Relaxed structures: Pnma Li3PO4(101) on I-42d CuAlTe2(001)

1 cell of Li3PO4(101) on 2 of CuAlTe2(001), with [010] along [100]; the film is strained by +4.7% and −0.8% in the plane and −1.0% along its normal. The learned potential PET-MAD placed the film on the substrate, for up to three pairs of terminations. DFT then relaxed up to 6 Å on each side of the interface, with the rest of the substrate held and the rest of the film rigid, and the same atoms of each slab alone.

The interface (14 Al, 14 Cu, 48 Li, 64 O, 16 P and 28 Te atoms), relaxed in r2SCAN+rVV10:
184
Lattice="6.0173 0 0 0 12.0345 0 0 0 53.76" pbc="T T F"
Te 4.414 4.869 7.173
Te 4.414 10.886 7.173
Cu 3.63 3.642 9.171
Cu 3.63 9.66 9.171
Al 5.474 5.573 9.265
Al 5.474 11.591 9.265
Te 4.419 1.603 10.534
Te 1.518 4.511 10.492
Te 4.419 7.62 10.534
Te 1.518 10.528 10.492
Al 0.026 3.001 12.039
Cu 2.993 6.016 11.991
Al 0.026 9.018 12.039
Cu 2.993 12.033 11.991
Te 1.504 1.451 13.521
Te 4.513 4.566 13.521
Te 1.504 7.468 13.521
Te 4.513 10.584 13.521
Cu 0 0 15.016
Al 3.009 3.009 15.016
Cu 0 6.017 15.016
Al 3.009 9.026 15.016
Te 4.566 1.504 16.511
Te 1.451 4.513 16.511
Te 4.566 7.522 16.511
Te 1.451 10.53 16.511
Al 3.009 0 18.006
Cu 0 3.009 18.006
Al 3.009 6.017 18.006
Cu 0 9.026 18.006
Te 1.504 1.558 19.501
Te 4.513 4.459 19.501
Te 1.504 7.575 19.501
Te 4.513 10.477 19.501
Al 0 0 20.996
Cu 3.009 3.009 20.996
Al 0 6.017 20.996
Cu 3.009 9.026 20.996
Te 4.459 1.504 22.491
Te 1.558 4.513 22.491
Te 4.459 7.522 22.491
Te 1.558 10.53 22.491
Al 5.973 9.056 23.918
Cu 2.983 0.029 24.026
Al 0.042 2.977 24.016
Cu 3.095 5.94 24.01
Te 1.495 7.526 25.33
Te 4.505 4.373 25.548
Te 4.557 10.639 25.485
Te 1.618 1.556 25.617
Cu 0.463 5.489 26.503
Al 2.473 9.547 26.599
Cu 0.579 11.596 26.703
Al 2.934 3.065 27.452
Te 2.169 5.3 28.257
Te 1.488 10.428 28.697
O 3.14 2.096 28.948
O 5.571 2.462 29.467
Li 5.951 4.334 29.463
Li 5.668 8.457 29.579
Li 1.209 1.531 29.652
P 4.263 1.955 30.087
O 1.012 7.496 30.204
O 4.267 0.486 30.491
O 4.118 8.286 30.551
Li 3.97 6.406 30.868
O 5.797 5.436 31.005
Li 2.761 11.483 31.028
Li 5.614 11.504 31.243
O 1.189 0.553 31.277
O 3.919 2.806 31.332
O 2.31 5.61 31.331
P 0.996 6.411 31.255
P 4.05 8.958 31.921
Li 2.502 3.917 32.068
Li 5.478 3.901 32.102
O 2.811 9.887 32.064
O 5.315 9.855 32.108
Li 1.047 8.96 32.429
O 0.999 2.725 32.577
O 0.848 7.069 32.649
P 1.077 1.191 32.688
Li 4.045 1.581 33.038
O 3.98 7.859 33.014
O 5.802 0.649 33.363
O 2.317 0.732 33.49
Li 2.479 6.626 33.523
Li 5.415 6.672 33.651
Li 2.524 10.746 33.834
O 2.735 4.655 33.936
O 5.254 4.695 33.879
Li 5.562 10.725 33.862
Li 0.996 3.869 34.257
O 1.033 9.608 34.384
P 4.014 4.22 34.673
O 4.053 2.676 34.801
Li 4.032 8.439 34.932
O 4.032 10.406 34.946
Li 2.531 1.51 35.304
Li 5.537 1.51 35.304
O 2.274 7.589 35.316
O 5.791 7.588 35.315
P 1.024 8.492 35.453
O 1.023 2.631 35.73
O 4.033 4.909 36.059
P 4.031 11.081 36.336
Li 2.524 6.029 36.486
Li 5.537 6.029 36.489
O 2.78 11.985 36.474
O 5.28 11.986 36.475
O 1.023 9.169 36.842
Li 1.022 11.134 36.857
O 1.023 4.849 36.974
P 1.023 3.306 37.121
O 4.031 9.964 37.402
Li 4.032 3.682 37.526
O 2.282 2.832 37.884
O 5.782 2.832 37.884
Li 2.535 8.82 37.952
Li 5.531 8.819 37.95
Li 2.516 0.885 38.208
Li 5.545 0.884 38.208
O 2.773 6.875 38.274
O 5.29 6.875 38.272
Li 1.023 6.025 38.632
O 1.023 11.777 38.757
P 4.032 6.4 39.037
O 4.032 4.857 39.183
O 4.032 0.538 39.315
Li 4.032 10.606 39.301
Li 2.531 3.677 39.674
Li 5.537 3.677 39.673
O 2.274 9.755 39.685
O 5.791 9.754 39.685
P 1.024 10.659 39.823
O 1.023 4.797 40.099
O 4.033 7.076 40.428
P 4.031 1.213 40.705
O 2.78 2.117 40.843
O 5.28 2.118 40.844
Li 2.524 8.196 40.856
Li 5.537 8.195 40.858
Li 1.022 1.267 41.226
O 1.023 11.336 41.212
O 1.023 7.016 41.343
P 1.023 5.473 41.49
O 4.032 0.107 41.785
Li 4.051 5.841 41.893
O 2.294 4.998 42.238
O 5.784 5.002 42.258
Li 2.553 11.024 42.268
Li 5.527 10.991 42.289
Li 2.497 3.053 42.563
Li 5.51 3.073 42.602
O 5.303 9.046 42.634
O 2.774 9.089 42.705
Li 1.022 8.124 43.024
O 1.006 1.859 43.107
P 4.058 8.557 43.412
O 4.03 7.027 43.526
Li 4.076 0.78 43.659
O 3.966 2.7 43.664
Li 2.507 5.812 43.988
Li 5.539 5.815 44.142
O 5.815 11.878 44.056
P 1.011 0.793 44.225
O 2.318 11.951 44.153
O 1.04 6.88 44.432
Li 2.428 10.111 44.695
O 4.087 9.228 44.81
Li 5.688 10.194 44.961
P 4.01 3.345 45.086
O 5.273 4.216 45.172
O 2.751 4.285 45.231
Li 0.943 3.385 45.416
O 1.099 9.159 45.459
O 1.019 1.486 45.585
P 1.037 7.644 45.803
O 3.957 2.257 46.138
Li 2.682 1.04 46.181
Li 4.082 7.979 46.259
O 2.344 7.225 46.533
Li 2.936 5.519 46.618
O 5.779 7.309 46.55

The strained slab of Pnma Li3PO4(101) alone (48 Li, 64 O and 16 P atoms), relaxed in r2SCAN+rVV10:
128
Lattice="6.0173 0 0 0 12.0345 0 0 0 30.24" pbc="T T F"
O 2.778 2.409 6.629
Li 6.003 4.197 6.557
O 5.357 2.503 6.664
Li 1.08 1.733 6.935
Li 5.691 8.668 6.953
O 0.964 7.465 7.052
P 4.05 2.076 7.388
O 4.045 8.224 7.609
O 4.114 0.559 7.726
Li 3.962 6.321 7.753
O 5.772 5.43 7.946
O 2.272 5.499 8.012
P 1.011 6.375 8.101
Li 2.688 11.539 8.2
O 1.089 0.478 8.384
Li 5.446 11.63 8.475
O 4.045 2.833 8.763
P 4.031 8.922 8.966
O 5.333 9.801 9.049
Li 2.528 3.902 9.05
O 2.814 9.869 9.13
Li 5.522 3.901 9.188
O 0.966 7.014 9.525
Li 1.076 8.937 9.516
O 1.026 2.684 9.66
P 1.056 1.153 9.78
O 4.019 7.859 10.089
Li 4.038 1.59 10.169
O 5.788 0.625 10.489
O 2.302 0.673 10.564
Li 2.509 6.64 10.59
Li 5.512 6.662 10.627
O 2.78 4.704 10.938
Li 5.57 10.718 10.919
Li 2.524 10.754 10.899
O 5.307 4.713 10.952
Li 1.046 3.86 11.294
O 1.033 9.598 11.412
P 4.04 4.239 11.704
O 4.049 2.698 11.863
Li 4.038 8.441 11.972
O 4.038 10.408 11.987
Li 2.537 1.512 12.345
Li 5.543 1.513 12.344
O 2.28 7.591 12.356
O 5.797 7.59 12.356
P 1.03 8.495 12.494
O 1.03 2.633 12.77
O 4.039 4.911 13.099
P 4.037 11.083 13.376
Li 2.53 6.031 13.527
Li 5.543 6.031 13.529
O 2.787 11.987 13.514
O 5.286 11.988 13.515
O 1.029 9.171 13.883
Li 1.028 11.136 13.897
O 1.029 4.851 14.014
P 1.03 3.308 14.161
O 4.037 9.966 14.443
Li 4.038 3.684 14.567
O 2.288 2.834 14.925
O 5.788 2.834 14.924
Li 2.541 8.822 14.993
Li 5.538 8.822 14.991
Li 2.522 0.887 15.248
Li 5.551 0.886 15.249
O 2.779 6.877 15.315
O 5.296 6.877 15.313
Li 1.029 6.027 15.673
O 1.029 11.779 15.797
P 4.038 6.402 16.078
O 4.038 4.859 16.224
Li 4.038 10.608 16.341
O 4.038 0.54 16.356
Li 2.537 3.679 16.714
Li 5.543 3.679 16.714
O 2.28 9.758 16.726
O 5.797 9.757 16.725
P 1.03 10.661 16.863
O 1.03 4.8 17.14
O 4.039 7.078 17.468
P 4.037 1.215 17.745
O 2.787 2.119 17.883
O 5.286 2.12 17.885
Li 2.53 8.198 17.896
Li 5.543 8.197 17.899
Li 1.028 1.269 18.267
O 1.029 11.338 18.252
O 1.029 7.018 18.384
P 1.03 5.475 18.531
O 4.038 0.11 18.825
Li 4.057 5.843 18.934
O 2.3 5.001 19.278
O 5.79 5.004 19.298
Li 2.559 11.026 19.309
Li 5.534 10.994 19.329
Li 2.503 3.055 19.603
Li 5.516 3.075 19.642
O 5.309 9.049 19.674
O 2.78 9.091 19.746
O 1.012 1.861 20.148
Li 1.028 8.126 20.064
P 4.064 8.559 20.452
O 4.037 7.029 20.566
Li 4.082 0.782 20.699
O 3.972 2.703 20.705
Li 2.513 5.814 21.029
O 5.821 11.88 21.096
Li 5.545 5.817 21.183
O 2.324 11.954 21.194
P 1.017 0.795 21.266
O 1.046 6.882 21.472
Li 2.434 10.113 21.736
O 4.093 9.23 21.85
Li 5.694 10.196 22.001
P 4.016 3.348 22.126
O 5.28 4.218 22.212
O 2.757 4.287 22.272
Li 0.95 3.388 22.457
O 1.105 9.162 22.499
O 1.025 1.488 22.625
P 1.044 7.646 22.844
Li 2.689 1.042 23.221
O 3.963 2.259 23.179
Li 4.088 7.981 23.3
O 2.35 7.227 23.573
O 5.785 7.311 23.591
Li 2.942 5.521 23.659
